Relaxed point defects in CuInO2 (R-3m)

Each is one defect in a periodic cell, named by the atoms that it adds and removes. Nearby atoms may have rearranged, and its site needn't be the most stable one. Unless it was free, the lattice is the bulk crystal's, which may come from another functional.

One Cu vacancy (Cu15In16O32, charge -1), loosely relaxed in r2SCAN:
63
Lattice="6.6149 -3.8191 -5.7724 0 7.6382 -5.7724 6.6149 3.8191 5.7724" pbc="T T T"
O 6.615 3.821 -9.677
O 6.615 1.886 -7.6
O 4.941 4.785 -7.599
O 8.29 4.786 -7.598
Cu 4.902 -0.851 -5.774
Cu 3.309 1.91 -5.772
Cu 6.614 1.904 -5.774
Cu 1.715 4.671 -5.774
Cu 4.956 4.777 -5.774
Cu 8.274 4.778 -5.773
O 4.95 -0.935 -3.951
O 8.281 -0.933 -3.951
O 1.665 4.755 -3.952
O 11.564 4.754 -3.952
O 3.331 7.64 -3.951
O 9.899 7.639 -3.952
O 3.291 1.901 -3.933
O 6.615 1.916 -3.942
O 9.94 1.902 -3.933
O 4.967 4.772 -3.942
O 8.264 4.773 -3.941
O 6.616 7.658 -3.932
In 3.309 -1.91 -2.888
In 6.616 -1.94 -2.939
In 4.962 0.953 -2.888
In 8.269 0.954 -2.887
In 0 3.82 -2.888
In 3.306 3.821 -2.887
In 6.616 3.819 -2.888
In 9.925 3.821 -2.886
In 1.627 6.7 -2.942
In 4.96 6.684 -2.887
In 8.272 6.685 -2.886
In 11.604 6.699 -2.942
In 1.628 0.94 -2.833
In 11.604 0.939 -2.833
In 6.615 9.58 -2.834
O 3.332 -0.001 -1.824
O 6.615 -0.02 -1.838
O 9.899 -0.001 -1.825
O 1.666 2.886 -1.823
O 4.966 2.867 -1.834
O 8.264 2.867 -1.833
O 11.566 2.885 -1.824
O 3.29 5.738 -1.839
O 6.616 5.723 -1.834
O 9.941 5.739 -1.839
O 4.949 8.573 -1.825
O 8.281 8.574 -1.824
Cu 3.428 -0.001 -0.001
Cu 6.615 0 0.001
Cu 9.804 0 -0.002
Cu 4.956 2.861 -0.002
Cu 8.275 2.862 -0.001
Cu 1.715 2.97 -0.001
Cu 3.307 5.73 0
Cu 6.616 5.735 -0.001
Cu 4.9 8.489 -0.002
O 4.94 2.853 1.823
O 8.29 2.854 1.825
O 6.616 5.754 1.824
In 3.307 1.91 2.884
O 6.616 3.819 3.901

One In vacancy (Cu16In15O32, charge -3), loosely relaxed in r2SCAN:
63
Lattice="6.6149 -3.8191 -5.7724 0 7.6382 -5.7724 6.6149 3.8191 5.7724" pbc="T T T"
O 6.614 3.819 -9.727
O 6.613 1.919 -7.643
O 4.969 4.767 -7.641
O 8.258 4.767 -7.643
Cu 4.962 -0.954 -5.773
Cu 6.615 1.745 -5.824
Cu 3.308 1.911 -5.774
Cu 1.658 4.77 -5.773
Cu 11.57 4.769 -5.774
Cu 4.819 4.856 -5.821
Cu 8.409 4.856 -5.824
O 6.615 1.664 -4.042
O 3.276 1.892 -3.957
O 9.953 1.893 -3.956
O 4.752 4.895 -4.04
O 8.479 4.894 -4.043
O 6.615 7.672 -3.957
O 4.946 -0.96 -3.941
O 8.281 -0.961 -3.941
O 1.641 4.764 -3.941
O 11.587 4.765 -3.942
O 3.309 7.652 -3.941
O 9.919 7.652 -3.942
In 6.613 -1.893 -2.904
In 1.67 0.962 -2.869
In 5.001 1.027 -2.887
In 8.228 1.027 -2.887
In 11.56 0.963 -2.868
In 3.391 3.817 -2.885
In 9.838 3.818 -2.886
In 5.003 6.611 -2.887
In 8.225 6.609 -2.886
In 1.668 6.674 -2.905
In 11.56 6.675 -2.906
In 6.616 9.527 -2.867
O 3.309 -0.017 -1.833
O 6.615 -0.036 -1.818
O 9.92 -0.017 -1.834
O 1.64 2.872 -1.832
O 11.589 2.873 -1.832
O 3.276 5.745 -1.818
O 9.953 5.745 -1.818
O 4.945 8.597 -1.834
O 8.284 8.596 -1.832
O 4.75 2.741 -1.73
O 8.479 2.741 -1.732
O 6.614 5.971 -1.731
Cu 0 -0.001 -0.001
Cu 3.308 -0.002 -0.001
Cu 6.615 0.001 -0.001
Cu 9.92 -0.002 -0.002
Cu 8.41 2.781 0.049
Cu 1.652 2.864 -0.001
Cu 3.308 5.73 -0.001
Cu 4.821 2.782 0.051
Cu 6.615 5.892 0.051
O 4.973 2.87 1.87
O 8.259 2.869 1.869
O 6.616 5.717 1.87
In 3.307 1.909 2.883
In 9.922 1.908 2.884
In 6.615 7.638 2.884
O 6.615 3.817 3.953

One In vacancy (Cu16In15O32, charge -2, atomic moments summing to 1.1 μB), loosely relaxed in r2SCAN:
63
Lattice="6.6149 -3.8191 -5.7724 0 7.6382 -5.7724 6.6149 3.8191 5.7724" pbc="T T T"
O 6.614 3.819 -9.729
O 6.613 1.92 -7.642
O 4.97 4.766 -7.641
O 8.257 4.767 -7.643
Cu 4.958 -0.942 -5.773
Cu 8.273 -0.942 -5.773
Cu 6.614 1.747 -5.825
Cu 3.309 1.91 -5.773
Cu 1.665 4.758 -5.774
Cu 4.82 4.855 -5.824
Cu 8.409 4.855 -5.826
Cu 9.902 7.635 -5.775
O 6.615 1.671 -4.047
O 3.277 1.893 -3.958
O 9.953 1.894 -3.957
O 4.757 4.893 -4.046
O 8.473 4.892 -4.049
O 6.615 7.671 -3.959
O 4.946 -0.956 -3.944
O 8.283 -0.956 -3.944
O 1.644 4.761 -3.944
O 11.584 4.761 -3.945
O 3.314 7.653 -3.944
O 9.914 7.652 -3.945
In 6.613 -1.891 -2.909
In 1.672 0.963 -2.863
In 5.002 1.031 -2.888
In 8.228 1.03 -2.888
In 11.558 0.964 -2.863
In 3.395 3.818 -2.886
In 9.835 3.818 -2.886
In 5.002 6.608 -2.886
In 8.227 6.605 -2.885
In 1.67 6.672 -2.91
In 11.558 6.673 -2.91
In 6.616 9.526 -2.862
O 3.315 -0.017 -1.831
O 6.615 -0.034 -1.815
O 9.914 -0.018 -1.832
O 1.643 2.876 -1.83
O 11.587 2.877 -1.829
O 3.276 5.744 -1.816
O 9.953 5.744 -1.816
O 4.943 8.593 -1.832
O 8.286 8.592 -1.831
O 4.755 2.743 -1.723
O 8.473 2.743 -1.725
O 6.613 5.966 -1.726
Cu 0 -0.001 -0.001
Cu 3.324 -0.002 -0.002
Cu 6.615 0.001 -0.001
Cu 3.307 5.729 -0.001
Cu 4.948 8.575 -0.002
Cu 4.822 2.782 0.054
Cu 8.409 2.782 0.052
Cu 6.615 5.889 0.052
O 4.974 2.87 1.871
O 8.258 2.869 1.869
O 6.616 5.716 1.87
In 3.307 1.909 2.883
In 9.923 1.908 2.884
In 6.615 7.638 2.884
O 6.615 3.817 3.955

One interstitial O atom (Cu16In16O33, charge -2), loosely relaxed in r2SCAN:
65
Lattice="6.6149 -3.8191 -5.7724 0 7.6382 -5.7724 6.6149 3.8191 5.7724" pbc="T T T"
O 6.547 3.786 -9.645
In 4.961 2.865 -8.525
O 6.647 1.895 -7.578
O 4.964 4.806 -7.575
O 8.27 4.771 -7.598
Cu 6.783 1.811 -5.753
Cu 9.766 1.817 -5.752
Cu 8.269 4.773 -5.77
Cu 3.437 7.613 -5.755
Cu 13.104 7.616 -5.757
Cu 8.266 -0.904 -5.749
Cu 4.961 4.974 -5.748
Cu 11.58 4.955 -5.738
Cu 6.377 7.551 -5.746
Cu 10.158 7.55 -5.743
O 5.01 -0.984 -4.014
O 1.653 4.833 -4.013
O 8.271 -0.885 -3.868
O 3.231 1.868 -3.877
O 6.667 1.908 -3.921
O 9.873 1.906 -3.921
O 4.984 4.816 -3.911
O 8.27 4.771 -3.936
O 11.557 4.813 -3.904
O 3.376 7.608 -3.87
O 6.587 7.603 -3.914
O 9.951 7.604 -3.911
In 4.969 0.945 -2.965
In 3.3 3.831 -2.952
In 6.625 -1.915 -2.907
In 6.616 3.82 -2.879
In 9.923 3.817 -2.878
In 1.654 6.7 -2.928
In 8.268 6.686 -2.889
In 4.963 6.685 -2.755
In 8.27 0.95 -2.746
In 1.656 0.948 -2.411
O 3.527 -0.119 -1.858
O 4.96 2.862 -1.882
O 11.576 2.861 -1.878
O 8.267 8.593 -1.875
O 6.58 -0.011 -1.807
O 9.959 -0.009 -1.801
O 8.271 2.901 -1.768
O 1.657 3.107 -1.849
O 3.279 5.712 -1.807
O 6.654 5.71 -1.767
O 9.883 5.708 -1.77
O 4.964 8.623 -1.795
O 1.651 0.944 -0.275
Cu 4.898 2.818 -0.061
Cu 11.64 2.818 -0.057
Cu 8.267 8.662 -0.055
Cu 8.267 3.033 0.075
Cu 6.802 5.639 0.071
Cu 9.726 5.641 0.069
O 4.91 2.836 1.757
O 8.269 2.941 1.906
O 6.69 5.687 1.899
In 6.598 1.906 2.829
In 9.938 1.907 2.83
In 4.955 4.764 2.81
In 6.625 7.649 2.825
In 3.302 1.905 2.87
O 6.398 3.699 3.914

One interstitial Cu atom (Cu17In16O32, charge +1), relaxed in r2SCAN:
65
Lattice="6.6149 -3.8191 -5.7724 0 7.6382 -5.7724 6.6149 3.8191 5.7724" pbc="T T T"
O 6.607 3.815 -9.701
In 8.27 2.826 -8.594
In 4.942 2.853 -8.565
In 6.582 5.746 -8.589
In 9.954 5.746 -8.587
O 6.618 1.893 -7.571
O 4.948 4.781 -7.568
O 8.267 4.771 -7.607
Cu 8.271 -0.639 -5.759
Cu 8.266 4.773 -5.77
Cu 3.611 7.485 -5.763
Cu 12.933 7.487 -5.766
Cu 6.696 1.857 -5.743
Cu 9.841 1.86 -5.744
Cu 4.942 4.866 -5.74
Cu 11.595 4.861 -5.741
Cu 6.517 7.619 -5.746
Cu 10.019 7.621 -5.744
O 4.977 -0.963 -3.949
O 8.269 -0.949 -3.923
O 3.266 1.887 -3.908
O 6.646 1.9 -3.918
O 9.892 1.9 -3.918
O 1.655 4.79 -3.945
O 4.968 4.804 -3.915
O 8.267 4.774 -3.942
O 11.573 4.803 -3.915
O 3.32 7.634 -3.925
O 6.59 7.62 -3.92
O 9.947 7.622 -3.917
In 4.963 0.963 -2.918
In 3.316 3.815 -2.911
In 6.621 3.82 -2.871
In 9.916 3.821 -2.873
In 8.268 6.679 -2.878
In 1.655 0.953 -2.753
In 8.269 0.976 -2.791
In 4.984 6.671 -2.788
O 3.376 -0.036 -1.808
O 6.598 0.008 -1.801
O 9.941 0.009 -1.799
O 1.656 2.936 -1.805
O 4.959 2.861 -1.838
O 8.271 2.893 -1.788
O 11.577 2.862 -1.839
O 3.306 5.711 -1.799
O 6.645 5.712 -1.789
O 9.895 5.713 -1.793
O 4.978 8.601 -1.796
O 8.269 8.593 -1.836
Cu 4.953 2.858 -0.006
Cu 11.578 2.863 -0.008
Cu 8.269 2.985 0.041
Cu 6.727 5.668 0.04
Cu 9.81 5.668 0.035
Cu 8.269 8.595 -0.004
Cu 1.659 0.935 0.629
O 4.944 2.853 1.825
O 8.271 2.908 1.87
O 6.657 5.707 1.869
In 6.622 1.903 2.861
In 9.919 1.905 2.864
In 4.96 4.781 2.855
In 6.609 7.634 2.864
O 6.549 3.782 3.961

One interstitial In atom (Cu16In17O32, charge +3), loosely relaxed in r2SCAN:
65
Lattice="6.6149 -3.8191 -5.7724 0 7.6382 -5.7724 6.6149 3.8191 5.7724" pbc="T T T"
O 6.638 3.834 -9.702
In 8.27 2.816 -8.55
In 4.936 2.849 -8.531
In 6.572 5.753 -8.533
In 9.964 5.751 -8.535
O 6.617 1.887 -7.553
O 8.268 4.77 -7.595
O 4.938 4.786 -7.548
Cu 4.965 -0.956 -5.764
Cu 8.293 -0.349 -5.753
Cu 1.652 4.771 -5.763
Cu 8.266 4.781 -5.763
Cu 3.72 7.395 -5.762
Cu 12.798 7.37 -5.762
Cu 6.709 1.833 -5.732
Cu 9.839 1.833 -5.735
Cu 4.942 4.891 -5.729
Cu 11.597 4.894 -5.728
Cu 6.496 7.585 -5.728
Cu 10.041 7.585 -5.725
O 4.981 -0.967 -3.93
O 8.27 -0.981 -3.925
O 3.304 1.902 -3.923
O 6.657 1.884 -3.914
O 9.885 1.884 -3.916
O 1.655 4.786 -3.931
O 4.959 4.824 -3.914
O 8.267 4.773 -3.945
O 11.582 4.822 -3.913
O 6.574 7.612 -3.91
O 9.964 7.613 -3.907
O 3.286 7.652 -3.93
In 4.972 0.967 -2.905
In 3.326 3.817 -2.905
In 6.621 3.821 -2.875
In 9.916 3.822 -2.878
In 13.216 3.816 -2.9
In 8.269 6.67 -2.869
In 6.624 9.529 -2.911
In 9.914 9.531 -2.907
In 8.271 0.984 -2.756
In 4.988 6.671 -2.759
O 3.331 -0.018 -1.803
O 6.595 0.011 -1.776
O 9.946 0.011 -1.774
O 1.659 2.891 -1.788
O 4.957 2.86 -1.824
O 8.271 2.899 -1.797
O 11.579 2.861 -1.823
O 3.309 5.706 -1.783
O 6.642 5.705 -1.791
O 9.895 5.703 -1.792
O 4.986 8.607 -1.774
O 8.268 8.593 -1.822
Cu 4.956 2.862 0.009
Cu 8.269 2.937 0.02
Cu 6.691 5.659 0.027
Cu 9.852 5.657 0.026
In 1.633 1.031 0.29
O 4.942 2.851 1.842
O 8.269 2.87 1.842
O 6.62 5.723 1.85
In 8.268 4.771 2.818
In 4.953 4.785 2.868
O 6.593 3.797 3.971

One interstitial In atom (Cu16In17O32, charge +1), loosely relaxed in r2SCAN:
65
Lattice="6.6149 -3.8191 -5.7724 0 7.6382 -5.7724 6.6149 3.8191 5.7724" pbc="T T T"
O 6.571 3.793 -9.701
In 8.268 2.84 -8.612
In 6.594 5.74 -8.62
In 9.941 5.74 -8.613
In 4.947 2.857 -8.544
O 6.629 1.89 -7.559
O 4.952 4.798 -7.559
O 8.266 4.773 -7.613
Cu 8.282 -0.351 -5.753
Cu 8.265 4.773 -5.782
Cu 3.904 7.293 -5.775
Cu 12.639 7.301 -5.774
Cu 6.726 1.834 -5.736
Cu 9.82 1.831 -5.74
Cu 4.959 4.901 -5.736
Cu 11.588 4.899 -5.739
Cu 6.502 7.589 -5.744
Cu 10.033 7.598 -5.743
O 4.984 -0.97 -3.969
O 1.653 4.801 -3.965
O 8.266 4.774 -3.959
O 8.271 -0.905 -3.912
O 3.29 1.906 -3.947
O 6.654 1.899 -3.916
O 9.886 1.897 -3.92
O 4.969 4.811 -3.917
O 11.574 4.81 -3.919
O 3.348 7.616 -3.928
O 6.582 7.619 -3.924
O 9.954 7.622 -3.922
In 4.968 0.958 -2.931
In 3.312 3.826 -2.923
In 6.619 3.823 -2.884
In 9.919 3.825 -2.894
In 8.269 6.683 -2.9
In 8.269 0.97 -2.765
In 4.974 6.676 -2.769
O 4.956 2.861 -1.853
O 11.576 2.862 -1.854
O 8.267 8.596 -1.852
O 3.38 -0.036 -1.833
O 6.584 -0.002 -1.794
O 9.953 0.002 -1.792
O 1.657 2.95 -1.823
O 8.274 2.9 -1.808
O 3.293 5.707 -1.791
O 6.648 5.72 -1.813
O 9.89 5.717 -1.818
O 4.975 8.617 -1.789
Cu 4.937 2.848 -0.022
Cu 11.587 2.854 -0.023
Cu 8.285 2.966 0.013
Cu 6.714 5.707 0.008
Cu 9.83 5.697 0.003
Cu 8.262 8.604 -0.019
In 1.662 0.892 0.151
O 4.933 2.847 1.803
O 8.272 2.884 1.834
O 6.631 5.729 1.83
In 6.613 1.906 2.847
In 4.955 4.775 2.843
In 9.925 1.905 2.855
In 8.266 4.778 2.874
In 6.611 7.646 2.858
O 6.539 3.779 3.939

One interstitial In atom (Cu16In17O32, charge +2, atomic moments summing to 0.9 μB), relaxed in r2SCAN:
65
Lattice="6.6149 -3.8191 -5.7724 0 7.6382 -5.7724 6.6149 3.8191 5.7724" pbc="T T T"
O 6.605 3.811 -9.69
In 8.269 2.825 -8.574
In 6.58 5.745 -8.555
In 9.958 5.745 -8.554
In 4.945 2.851 -8.53
O 8.269 4.769 -7.595
O 6.626 1.888 -7.547
O 4.943 4.79 -7.544
Cu 4.961 -0.956 -5.77
Cu 8.268 4.775 -5.764
Cu 12.763 7.319 -5.762
Cu 3.751 7.369 -5.758
Cu 8.279 -0.308 -5.743
Cu 6.716 1.84 -5.726
Cu 9.829 1.838 -5.73
Cu 4.946 4.904 -5.725
Cu 11.594 4.891 -5.725
Cu 6.493 7.583 -5.729
Cu 10.043 7.584 -5.724
O 4.985 -0.968 -3.938
O 8.27 -0.948 -3.907
O 3.297 1.901 -3.923
O 6.656 1.891 -3.907
O 9.886 1.889 -3.911
O 1.656 4.791 -3.94
O 4.964 4.817 -3.907
O 8.27 4.773 -3.941
O 11.577 4.813 -3.906
O 3.319 7.634 -3.911
O 6.578 7.61 -3.911
O 9.961 7.612 -3.905
In 4.97 0.962 -2.907
In 3.319 3.819 -2.904
In 6.623 3.823 -2.87
In 9.917 3.82 -2.873
In 8.268 6.674 -2.871
In 8.272 0.976 -2.75
In 4.982 6.673 -2.757
O 3.355 -0.03 -1.814
O 6.59 0.006 -1.777
O 9.952 0.006 -1.773
O 1.657 2.919 -1.793
O 4.96 2.862 -1.83
O 8.272 2.896 -1.792
O 11.579 2.862 -1.828
O 3.3 5.706 -1.778
O 6.643 5.711 -1.79
O 9.896 5.708 -1.793
O 4.984 8.61 -1.772
O 8.27 8.591 -1.831
Cu 4.96 2.864 0.001
Cu 8.272 2.94 0.027
Cu 6.685 5.677 0.03
Cu 9.853 5.675 0.027
Cu 8.269 8.586 0.001
In 1.628 1.028 0.245
O 4.938 2.849 1.833
O 8.271 2.874 1.849
O 6.627 5.722 1.854
In 6.62 1.892 2.859
In 9.92 1.896 2.866
In 4.955 4.78 2.866
In 8.269 4.771 2.858
In 6.607 7.64 2.873
O 6.568 3.781 3.958

O in place of one Cu atom (Cu15In16O33, charge -1), loosely relaxed in r2SCAN:
64
Lattice="6.6149 -3.8191 -5.7724 0 7.6382 -5.7724 6.6149 3.8191 5.7724" pbc="T T T"
O 6.622 3.841 -9.676
In 6.613 0.019 -8.664
In 6.616 5.698 -8.701
O 6.614 1.897 -7.597
O 4.927 4.785 -7.611
O 8.303 4.791 -7.6
Cu 4.922 -0.857 -5.772
Cu 8.297 -0.88 -5.775
Cu 3.334 1.948 -5.782
Cu 6.614 1.905 -5.769
Cu 9.921 1.924 -5.779
Cu 4.896 4.729 -5.789
Cu 8.331 4.755 -5.778
Cu 9.874 7.615 -5.805
O 4.96 4.727 -3.952
O 1.663 4.757 -3.955
O 11.565 4.76 -3.96
O 3.317 7.632 -3.984
O 9.906 7.631 -3.985
O 4.936 -0.939 -3.947
O 8.294 -0.943 -3.95
O 3.315 1.913 -3.94
O 6.614 1.909 -3.931
O 9.922 1.915 -3.937
O 8.266 4.738 -3.943
O 6.614 7.602 -3.945
In 1.62 6.705 -2.951
In 11.615 6.707 -2.967
In 4.96 0.947 -2.875
In 8.27 0.947 -2.884
In 1.662 0.979 -2.86
In 3.304 3.819 -2.871
In 6.615 3.801 -2.867
In 9.924 3.826 -2.871
In 4.938 6.635 -2.923
In 8.286 6.646 -2.91
In 3.327 9.533 -2.894
In 9.906 9.533 -2.901
In 11.573 0.984 -2.844
In 6.607 9.442 -2.783
O 9.919 -0.004 -1.852
O 3.304 -0.01 -1.849
O 6.615 -0.021 -1.84
O 1.667 2.908 -1.83
O 4.966 2.856 -1.789
O 8.263 2.854 -1.792
O 11.558 2.923 -1.825
O 3.276 5.726 -1.846
O 6.613 5.706 -1.837
O 9.957 5.741 -1.849
O 4.884 8.456 -1.84
O 8.335 8.484 -1.836
O 6.469 10.613 -1.064
Cu 3.345 -0.019 -0.029
Cu 6.615 -0.001 -0.005
Cu 6.614 5.728 -0.001
Cu 4.899 8.491 -0.012
Cu 8.328 8.486 -0.007
Cu 5.033 2.89 0.054
Cu 8.184 2.863 0.052
O 6.616 5.74 1.831
O 5.033 2.881 1.901
O 8.186 2.871 1.903
O 6.621 4.383 4.235

O in place of one In atom (Cu16In15O33, charge -1, atomic moments summing to 2 μB), loosely relaxed in r2SCAN:
64
Lattice="6.6149 -3.8191 -5.7724 0 7.6382 -5.7724 6.6149 3.8191 5.7724" pbc="T T T"
O 6.595 3.827 -9.772
In 6.594 0.009 -8.602
In 3.314 5.736 -8.611
In 9.92 5.723 -8.559
O 8.234 4.742 -7.655
O 6.634 1.952 -7.644
O 4.995 4.782 -7.63
Cu 6.686 1.909 -5.818
Cu 9.849 1.893 -5.837
Cu 8.338 4.747 -5.831
Cu 4.948 4.821 -5.804
O 8.449 4.871 -4.065
O 4.928 -1.008 -3.994
O 6.654 1.784 -4.037
O 3.294 1.914 -3.97
O 9.946 1.892 -4.022
O 1.565 4.76 -4.002
O 4.832 4.856 -4.022
O 3.344 7.681 -3.96
O 6.599 7.68 -4.021
O 9.937 7.69 -3.953
O 8.312 -0.956 -3.943
O 11.596 4.762 -3.939
In 5.033 0.963 -3.079
In 3.308 3.879 -3.033
In 8.248 6.627 -2.971
In 1.66 6.688 -2.983
In 6.621 -1.897 -2.938
In 1.671 0.972 -2.864
In 8.25 1.038 -2.899
In 9.842 3.826 -2.928
In 5.023 6.602 -2.882
In 11.559 6.682 -2.907
In 6.614 9.524 -2.9
O 6.59 -0.013 -1.88
O 11.57 2.846 -1.86
O 3.254 5.734 -1.886
O 8.273 8.602 -1.866
O 9.934 0.012 -1.833
O 3.385 0.06 -1.844
O 4.675 2.711 -1.752
O 1.696 2.897 -1.832
O 9.943 5.754 -1.841
O 4.966 8.575 -1.818
O 8.556 2.727 -1.725
O 6.674 6.076 -1.735
O 5.665 3.583 -1.077
Cu 6.553 -0.016 -0.061
Cu 8.136 8.452 -0.053
Cu 13.152 -0.016 -0.044
Cu 3.477 0.12 -0.01
Cu 9.975 0.114 -0.008
Cu 11.456 2.743 -0.045
Cu 8.528 2.789 0.047
Cu 1.78 2.871 0.001
Cu 9.902 5.753 -0.025
Cu 6.688 6.017 0.04
Cu 5.019 8.504 0.008
Cu 4.543 2.499 0.099
O 4.931 2.825 1.861
O 8.292 2.89 1.862
O 6.64 5.747 1.853
In 4.941 4.782 2.827
O 6.601 3.82 3.911

O in place of one In atom (Cu16In15O33, charge -3), loosely relaxed in r2SCAN:
64
Lattice="6.6149 -3.8191 -5.7724 0 7.6382 -5.7724 6.6149 3.8191 5.7724" pbc="T T T"
O 6.63 3.847 -9.71
O 6.637 1.937 -7.681
O 4.985 4.789 -7.698
O 8.272 4.794 -7.647
Cu 6.687 1.72 -5.876
Cu 4.812 4.969 -5.898
Cu 4.996 -0.898 -5.807
Cu 8.298 -0.857 -5.802
Cu 1.722 4.749 -5.811
Cu 11.559 4.764 -5.762
Cu 8.412 4.853 -5.828
Cu 3.376 7.595 -5.806
Cu 6.66 -3.761 -5.743
O 6.677 1.643 -4.101
O 4.716 5.032 -4.133
O 4.975 -0.956 -3.988
O 8.312 -0.94 -3.958
O 3.31 1.917 -3.956
O 9.991 1.902 -3.964
O 1.638 4.802 -3.989
O 8.451 4.871 -4.045
O 9.925 7.63 -3.964
O 3.318 7.696 -3.958
O 6.625 7.72 -3.959
O 11.585 4.781 -3.94
In 5.041 1.017 -2.996
In 3.386 3.888 -2.994
In 6.638 -1.857 -2.913
In 9.94 -1.886 -2.869
In 8.256 1.042 -2.893
In 9.845 3.831 -2.896
In 5.013 6.65 -2.884
In 8.224 6.606 -2.918
In 1.689 6.705 -2.929
In 11.571 6.686 -2.904
In 1.714 0.983 -2.834
In 11.598 1 -2.836
In 6.666 9.538 -2.781
O 5.214 3.219 -2.149
O 3.32 -0.09 -1.877
O 1.676 2.945 -1.873
O 11.61 2.914 -1.854
O 8.338 8.574 -1.859
O 6.613 0.012 -1.835
O 9.929 0.014 -1.834
O 3.279 5.76 -1.832
O 9.956 5.755 -1.823
O 4.951 8.601 -1.812
O 8.502 2.749 -1.734
O 6.622 6.014 -1.733
O 4.314 2.223 -1.375
Cu 9.913 -0.006 -0.013
Cu 6.563 0.095 -0.01
Cu 8.403 2.792 0.045
Cu 3.31 5.736 -0.012
Cu 9.914 5.735 -0.006
Cu 6.635 5.89 0.046
Cu 4.776 2.481 0.3
O 8.252 2.891 1.86
O 6.653 5.72 1.867
O 5.061 2.906 2.006
In 9.934 1.904 2.805
In 6.632 7.657 2.845
O 6.666 3.863 3.994

O in place of one In atom (Cu16In15O33, charge -2, atomic moments summing to 1 μB), loosely relaxed in r2SCAN:
64
Lattice="6.6149 -3.8191 -5.7724 0 7.6382 -5.7724 6.6149 3.8191 5.7724" pbc="T T T"
O 6.601 3.829 -9.764
In 6.592 0.005 -8.616
In 3.313 5.734 -8.622
In 9.923 5.726 -8.557
O 6.634 1.946 -7.653
O 8.236 4.744 -7.66
O 4.995 4.783 -7.632
Cu 6.683 1.871 -5.828
Cu 9.849 1.885 -5.834
Cu 4.949 4.828 -5.806
Cu 8.342 4.751 -5.836
O 8.448 4.87 -4.065
O 4.936 -1.013 -3.988
O 6.656 1.768 -4.044
O 3.292 1.911 -3.969
O 9.946 1.887 -4.018
O 1.568 4.765 -3.996
O 4.831 4.859 -4.02
O 3.348 7.68 -3.956
O 6.593 7.682 -4.015
O 8.314 -0.955 -3.94
O 11.592 4.767 -3.936
O 9.939 7.683 -3.949
In 5.032 0.96 -3.088
In 3.305 3.879 -3.04
In 8.244 6.623 -2.967
In 1.661 6.688 -2.98
In 6.623 -1.895 -2.933
In 1.669 0.969 -2.865
In 8.248 1.042 -2.885
In 9.837 3.825 -2.922
In 5.029 6.6 -2.868
In 11.56 6.682 -2.908
In 6.621 9.526 -2.9
O 6.584 -0.01 -1.877
O 11.573 2.848 -1.863
O 3.253 5.732 -1.885
O 8.279 8.6 -1.869
O 9.94 0.013 -1.835
O 3.388 0.059 -1.844
O 4.665 2.707 -1.764
O 1.696 2.897 -1.834
O 9.946 5.755 -1.842
O 4.969 8.585 -1.822
O 8.544 2.733 -1.728
O 6.675 6.069 -1.735
O 5.645 3.611 -1.108
Cu 6.536 -0.001 -0.056
Cu 8.143 8.462 -0.051
Cu 13.156 -0.012 -0.039
Cu 3.486 0.12 -0.008
Cu 9.982 0.109 -0.005
Cu 11.465 2.733 -0.044
Cu 1.777 2.872 0.002
Cu 9.887 5.741 -0.026
Cu 6.687 5.998 0.046
Cu 5.021 8.528 0.008
Cu 4.548 2.515 0.09
Cu 8.516 2.794 0.054
O 4.933 2.829 1.857
O 8.292 2.891 1.872
O 6.643 5.743 1.86
In 4.946 4.786 2.829
O 6.601 3.819 3.913

O in place of one In atom (Cu16In15O33, charge -4, atomic moments summing to 1 μB), loosely relaxed in r2SCAN:
64
Lattice="6.6149 -3.8191 -5.7724 0 7.6382 -5.7724 6.6149 3.8191 5.7724" pbc="T T T"
O 6.598 3.81 -9.742
In 6.584 5.719 -8.666
O 6.596 1.874 -7.672
O 4.923 4.771 -7.667
O 8.256 4.761 -7.669
Cu 8.097 -0.906 -5.86
Cu 3.284 7.469 -5.855
Cu 5.097 -0.892 -5.833
Cu 6.662 1.661 -5.832
Cu 9.813 1.925 -5.756
Cu 3.368 1.96 -5.76
Cu 11.343 4.846 -5.842
Cu 1.776 4.854 -5.831
Cu 4.764 4.928 -5.825
Cu 8.502 4.882 -5.834
Cu 9.874 7.407 -5.846
Cu 6.567 7.533 -5.76
O 4.96 -0.96 -4.002
O 8.198 -0.973 -4.02
O 6.656 1.652 -4.02
O 3.268 1.888 -3.958
O 11.508 4.746 -4.006
O 1.65 4.772 -4.001
O 4.76 4.936 -4.014
O 8.509 4.907 -4.038
O 3.26 7.584 -4.016
O 9.866 7.593 -4.01
O 9.882 1.916 -3.942
O 6.598 7.597 -3.945
In 11.522 6.652 -2.982
In 4.99 1.005 -2.913
In 11.514 0.968 -2.872
In 3.367 3.816 -2.907
In 1.633 6.657 -2.899
In 6.596 9.481 -2.866
In 8.238 0.966 -2.826
In 4.957 6.648 -2.82
In 9.686 3.787 -2.694
In 8.124 6.492 -2.701
O 9.936 -0.179 -1.921
O 3.284 -0.056 -1.922
O 1.592 2.866 -1.924
O 11.649 2.897 -1.888
O 8.336 8.636 -1.887
O 4.813 8.693 -1.917
O 6.574 -0.066 -1.809
O 4.769 2.749 -1.79
O 3.23 5.722 -1.806
O 10.03 5.791 -1.794
O 7.67 4.428 -1.51
O 9.005 2.228 -1.358
O 6.438 6.687 -1.358
Cu 7.987 3.263 -0.109
Cu 6.836 5.286 -0.107
Cu 4.972 2.859 -0.022
O 6.554 5.674 1.748
O 8.189 2.835 1.753
O 5.004 2.886 1.792
In 3.27 1.886 2.679
In 9.887 1.874 2.709
In 6.568 7.621 2.706
In 8.229 4.748 2.831
O 6.595 3.806 3.929
Cu 6.605 3.83 5.752
